Relaxed crystal structures

In2SiO5 (Immm), relaxed in r2SCAN:
{"group": "Immm", "cell": {"a": 3.958, "b": 6.186, "c": 7.829}, "sites": [["In", "4i", 0, 0, 0.2965], ["Si", "2b", 0, 0.5, 0.5], ["O", "2a", 0, 0, 0], ["O", "4h", 0, 0.2183, 0.5], ["O", "4j", 0.5, 0, 0.2228]]}

In2SiO5 (Pnma), relaxed in r2SCAN:
{"group": "Pnma", "cell": {"a": 7.568, "b": 6.634, "c": 8.298}, "sites": [["In", "4a", 0, 0, 0], ["In", "4c", 0.3873, 0.75, 0.1843], ["Si", "4c", 0.3622, 0.25, 0.1594], ["O", "4c", 0.1082, 0.75, 0.1363], ["O", "4c", 0.1789, 0.25, 0.0531], ["O", "4c", 0.5312, 0.25, 1.0445], ["O", "8d", 0.363, 0.0488, 0.2751]]}

In2SiO5 (P21/c), relaxed in r2SCAN:
{"group": "P2_1/a", "cell": {"a": 7.553, "b": 8.523, "c": 7.293, "beta": 115.82}, "sites": [["In", "4e", 0.2167, 0.4225, 0.3066], ["In", "4e", 0.5028, 0.2574, 0.7744], ["Si", "4e", 0.7714, 0.4058, 0.2713], ["O", "4e", 0.7527, 0.3555, 0.7734], ["O", "4e", 0.8998, 0.2743, 0.4421], ["O", "4e", 0.116, 0.2129, 0.0992], ["O", "4e", 0.3372, 0.4729, 0.6381], ["O", "4e", 0.5805, 0.0037, 0.7939]]}

In2SiO5 (P21/c), relaxed in r2SCAN:
{"group": "P2_1/c", "cell": {"a": 8.61, "b": 6.295, "c": 15.136, "beta": 106.31}, "sites": [["In", "4e", 0.7044, 0.3815, 0.1739], ["In", "4e", 0.7034, 0.8796, 0.1571], ["In", "4e", 0.3729, 0.6159, 0.0507], ["In", "4e", 0.9417, 0.1462, 0.0666], ["Si", "4e", 0.0582, 0.6368, 0.1456], ["Si", "4e", 0.335, 0.121, 0.1397], ["O", "4e", 0.1703, 0.102, 0.0537], ["O", "4e", 0.6983, 0.1555, 0.0676], ["O", "4e", 0.4456, 0.9086, 0.1403], ["O", "4e", 0.9512, 0.8515, 0.1468], ["O", "4e", 0.1319, 0.6454, 0.0567], ["O", "4e", 0.626, 0.6127, 0.0666], ["O", "4e", 0.4373, 0.3379, 0.1376], ["O", "4e", 0.949, 0.427, 0.1461], ["O", "4e", 0.2771, 0.1355, 0.2351], ["O", "4e", 0.2146, 0.6239, 0.2379]]}

In2SiO5 (C2/m), relaxed in r2SCAN:
{"group": "C2/m", "cell": {"a": 9.784, "b": 6.594, "c": 8.218, "beta": 119.73}, "sites": [["In", "4e", 0.25, 0.25, 0], ["In", "4i", 0.0786, 0, 0.2514], ["Si", "4i", 0.1136, 0.5, 0.278], ["O", "4i", 0.1558, 0, 0.0581], ["O", "4i", 0.2112, 0.5, 0.1615], ["O", "8j", 0.9965, 0.2989, 0.2175], ["O", "4i", 0.2292, 0.5, 0.4976]]}
